Relaxed point defects in TiTaC2 (P4/mmm)

Each is one defect in a periodic cell, named by the atoms that it adds and removes. Nearby atoms may have rearranged, and its site needn't be the most stable one. Unless it was free, the lattice is the bulk crystal's, which may come from another functional.

Al in place of one C atom (AlC33Ta17Ti17), relaxed in r2SCAN:
68
Lattice="3.1152 0 8.7829 6.2303 -6.2303 -4.3915 9.3455 3.1152 0" pbc="T T T"
Ta 10.887 -4.673 -2.213
C 6.226 -3.11 -2.18
C 9.351 -3.105 -2.185
C 12.463 -3.114 -2.195
C 15.569 -3.122 -2.178
Ta 7.788 -1.573 -2.198
Ta 10.907 -1.551 -2.18
Ta 14.033 -1.558 -2.193
C 12.459 -0.001 -2.195
Ta 7.787 -4.675 -1.974
C 10.907 -4.668 -0.058
Ti 6.205 -3.102 0.014
Ti 9.349 -3.066 -0.003
Ti 12.482 -3.09 -0.012
Ti 15.554 -3.141 0.012
C 4.694 -1.585 0.005
C 14.016 -1.556 0.001
C 7.787 -1.548 -0.001
C 10.906 -1.547 -0.001
Ti 3.254 -0.143 0
Ti 6.253 0.011 -0.001
Ti 9.355 -0.008 -0.004
Ti 12.44 -0.019 0
C 7.761 1.529 0
C 10.902 1.544 0.001
Ti 9.207 2.972 0.001
C 7.783 -4.678 0.058
Ta 10.904 -4.67 1.974
Ta 7.804 -4.672 2.213
C 6.23 -3.114 2.197
C 9.34 -3.106 2.185
C 12.467 -3.108 2.178
C 15.573 -3.116 2.195
Ta 4.674 -1.559 2.213
Ta 7.786 -1.557 2.179
Ta 10.902 -1.566 2.197
Ta 14.022 -1.556 2.177
C 3.12 -0.009 2.207
C 6.231 -0.002 2.194
C 9.347 0.001 2.195
C 12.459 -0.001 2.196
Ta 7.784 1.556 2.214
Ta 10.904 1.566 2.195
C 7.778 -4.672 4.399
Al 10.903 -4.673 4.391
Ti 6.208 -3.126 4.392
Ti 15.576 -3.115 4.391
Ti 9.206 -2.972 4.391
Ti 12.599 -2.972 4.39
C 4.674 -1.567 4.392
C 7.767 -1.531 4.387
C 10.904 -1.544 4.39
C 14.045 -1.529 4.391
Ti 3.111 -0.049 4.394
Ti 6.256 -0.013 4.377
Ti 9.366 0.019 4.391
Ti 12.451 0.008 4.395
C 10.9 1.547 4.392
C 7.79 1.556 4.391
Ta 7.788 -1.558 6.587
Ta 4.672 -1.542 6.59
C 3.11 -0.01 6.576
C 6.235 -0.005 6.572
C 9.347 0.001 6.586
C 12.461 0 6.587
Ta 7.773 1.558 6.584
Ta 10.899 1.551 6.571
C 7.797 1.557 8.775
